Relaxed structures: Cmc21 Ca3Ti2O7(100) on F-43m GaAs(100)

1 cell of Ca3Ti2O7(100) on 2 of GaAs(100), with [001] along [001]; the film is strained by +4.6% and +3.9% in the plane and −3.2% along its normal. The learned potential PET-MAD placed the film on the substrate, for up to three pairs of terminations. DFT then relaxed up to 6 Å on each side of the interface, with the rest of the substrate held and the rest of the film rigid, and the same atoms of each slab alone.

The interface (16 As, 12 Ca, 16 Ga, 28 O and 8 Ti atoms), relaxed in r2SCAN+rVV10:
80
Lattice="3.9949 3.9949 0 -3.9949 3.9949 0 0 0 53.76" pbc="T T F"
Ga -3.994 3.994 7.203
As -0.006 2.286 7.298
As -0.003 5.702 7.297
Ga 1.994 1.995 8.805
Ga 1.993 5.991 8.804
As -2 3.992 10.253
As 1.999 3.991 10.252
Ga 0 0 11.66
Ga 0 3.995 11.66
As 0 1.998 13.073
As 0 5.992 13.073
Ga -1.997 1.997 14.485
Ga 1.998 1.998 14.485
As -1.998 3.995 15.897
As 1.997 3.995 15.897
Ga 0 0 17.31
Ga 0 3.995 17.31
As 0 1.998 18.722
As 0 5.992 18.722
Ga -1.997 1.997 20.135
Ga 1.998 1.998 20.135
As -1.998 3.995 21.547
As 1.997 3.995 21.547
Ga 0.001 0.025 22.964
Ga -0.001 3.986 22.951
As 0.019 5.991 24.338
As -0.011 2.016 24.393
Ga -1.958 5.942 25.745
Ga 1.964 5.955 25.815
As -2.249 4.022 27.239
As 2.243 3.938 27.258
Ga -0.004 3.686 27.929
O -0.25 3.13 29.729
O 0.28 6.347 29.914
Ca -1.683 5.203 30.015
Ca 2.301 5.244 29.979
O 0.405 0.899 31.302
O 2.06 3.269 31.359
Ti 0.245 7.02 31.587
Ti 0.206 3.072 31.676
O -1.902 2.656 31.927
O -0.197 4.837 32.009
O 0.447 2.581 33.502
Ca -1.969 4.803 33.537
Ca 2.099 4.865 33.501
O -0.151 7.258 33.524
O -1.921 2.664 35.072
O -0.113 4.852 35.069
Ti 0.235 3.032 35.397
Ti 0.25 7.024 35.4
O 0.427 0.882 35.667
O 2.098 3.196 35.662
Ca -1.593 5.069 37.012
Ca 2.273 5.176 37.009
O -0.281 3.088 37.231
O 0.315 6.495 37.233
O 2.312 4.498 39.175
O -2.278 5.085 39.177
Ca 0.403 3.071 39.395
Ca 0.275 7.176 39.398
O -1.572 2.88 40.74
O 0.1 5.194 40.746
Ti -1.763 5.03 41.011
Ti 2.246 5.026 41.008
O 0.076 0.667 41.336
O 1.884 2.856 41.339
Ca 0.071 2.853 42.87
O -1.552 4.584 42.89
O 1.815 5.239 42.89
Ca 0.069 6.856 42.872
O 0.06 0.631 44.45
O 1.843 2.842 44.443
Ti -1.74 5.03 44.796
Ti 2.246 5.043 44.798
O -1.539 2.891 45.082
O 0.109 5.238 45.074
Ca 0.496 3.053 46.32
Ca 0.266 7.274 46.32
O 2.297 4.451 46.567
O -2.323 5.082 46.568

The strained slab of Cmc21 Ca3Ti2O7(100) alone (12 Ca, 28 O and 8 Ti atoms), relaxed in r2SCAN+rVV10:
48
Lattice="3.9949 3.9949 0 -3.9949 3.9949 0 0 0 30.24" pbc="T T F"
O -0.323 3.1 6.756
O 0.315 6.456 6.756
Ca -1.488 5.055 7.001
Ca 2.27 5.29 7
O 0.492 0.909 8.24
O 2.12 3.275 8.243
Ti 0.269 3.038 8.526
Ti 0.255 7.05 8.526
O -1.93 2.626 8.884
O -0.157 4.849 8.885
O 0.481 2.613 10.429
O -0.164 7.266 10.43
Ca -1.934 4.833 10.455
Ca 2.044 4.844 10.453
O -1.912 2.673 11.989
O -0.105 4.862 11.986
Ti 0.243 3.041 12.314
Ti 0.259 7.033 12.316
O 0.436 0.891 12.583
O 2.106 3.205 12.579
Ca -1.584 5.078 13.929
Ca 2.282 5.186 13.926
O -0.273 3.097 14.148
O 0.324 6.505 14.149
O 2.321 4.508 16.091
O -2.269 5.094 16.093
Ca 0.412 3.08 16.312
Ca 0.284 7.185 16.314
O -1.563 2.889 17.656
O 0.109 5.203 17.663
Ti -1.755 5.039 17.927
Ti 2.255 5.035 17.925
O 0.085 0.677 18.253
O 1.893 2.865 18.255
Ca 0.079 2.862 19.786
O -1.543 4.593 19.807
O 1.823 5.248 19.806
Ca 0.078 6.865 19.789
O 0.069 0.64 21.366
O 1.851 2.851 21.36
Ti -1.731 5.04 21.713
Ti 2.255 5.052 21.714
O -1.531 2.901 21.999
O 0.118 5.247 21.99
Ca 0.505 3.062 23.236
Ca 0.274 7.284 23.237
O 2.306 4.46 23.484
O -2.314 5.091 23.485

The interface (16 As, 12 Ca, 16 Ga, 28 O and 8 Ti atoms), relaxed in r2SCAN+rVV10:
80
Lattice="3.9949 3.9949 0 -3.9949 3.9949 0 0 0 56" pbc="T T F"
As 0.002 5.972 7.015
Ga -1.498 5.989 8.8
Ga 1.494 5.989 8.807
As -1.999 3.994 10.126
As 1.998 3.991 10.128
Ga 0 0.022 11.56
Ga -0.001 3.974 11.559
As 0 1.998 12.974
As 0 5.992 12.974
Ga -1.997 1.997 14.387
Ga 1.998 1.998 14.387
As -1.998 3.995 15.799
As 1.997 3.995 15.799
Ga 0 0 17.212
Ga 0 3.995 17.212
As 0 1.998 18.624
As 0 5.992 18.624
Ga -1.997 1.997 20.037
Ga 1.998 1.998 20.037
As -1.998 3.995 21.449
As 1.997 3.995 21.449
Ga 0 0 22.861
Ga 0 3.995 22.861
As -0.002 5.994 24.246
As -0.007 1.994 24.288
Ga -1.963 5.997 25.673
Ga 1.952 5.995 25.685
As -1.981 4.003 27.109
As 1.974 3.99 27.112
Ga -0.007 3.075 28.259
Ga -0.002 0.444 28.406
As -0.004 1.437 30.52
O 0.11 0.213 32.044
O -0.567 4.936 32.111
Ca 2.206 2.901 32.187
Ca -1.895 3.078 32.217
O 1.889 5.079 33.544
O 0.251 2.676 33.56
Ti 0.029 4.891 33.825
Ti 0.02 0.852 33.93
O -2.174 4.449 34.227
O -0.381 6.707 34.193
Ca 1.842 2.682 35.747
O -0.425 1.084 35.752
Ca -2.195 2.67 35.76
O 0.255 4.447 35.755
O -2.15 4.497 37.308
O -0.343 6.685 37.311
Ti 0.025 0.851 37.636
Ti 0.022 4.861 37.639
O 0.189 2.713 37.902
O 1.87 5.038 37.906
Ca 2.17 2.889 39.248
Ca -1.933 3.018 39.252
O 0.081 0.335 39.47
O -0.506 4.926 39.472
O -1.917 2.333 41.416
O 1.491 2.928 41.414
Ca 0.064 1.019 41.635
Ca 0.174 4.886 41.637
O -1.808 4.711 42.985
O -0.127 7.034 42.979
Ti 2.019 2.862 43.248
Ti -1.972 2.848 43.25
O -0.151 2.5 43.578
O 1.655 4.687 43.575
Ca -0.154 0.687 45.109
O 2.232 2.431 45.129
O -2.418 3.059 45.129
Ca -0.146 4.68 45.111
O -0.165 2.459 46.683
O 1.619 4.671 46.689
Ti -1.972 2.871 47.035
Ti 2.036 2.862 47.037
O -1.764 4.72 47.313
O -0.116 7.066 47.321
Ca 0.046 1.112 48.559
Ca 0.272 4.877 48.559
O -1.92 2.288 48.807
O 1.444 2.913 48.806
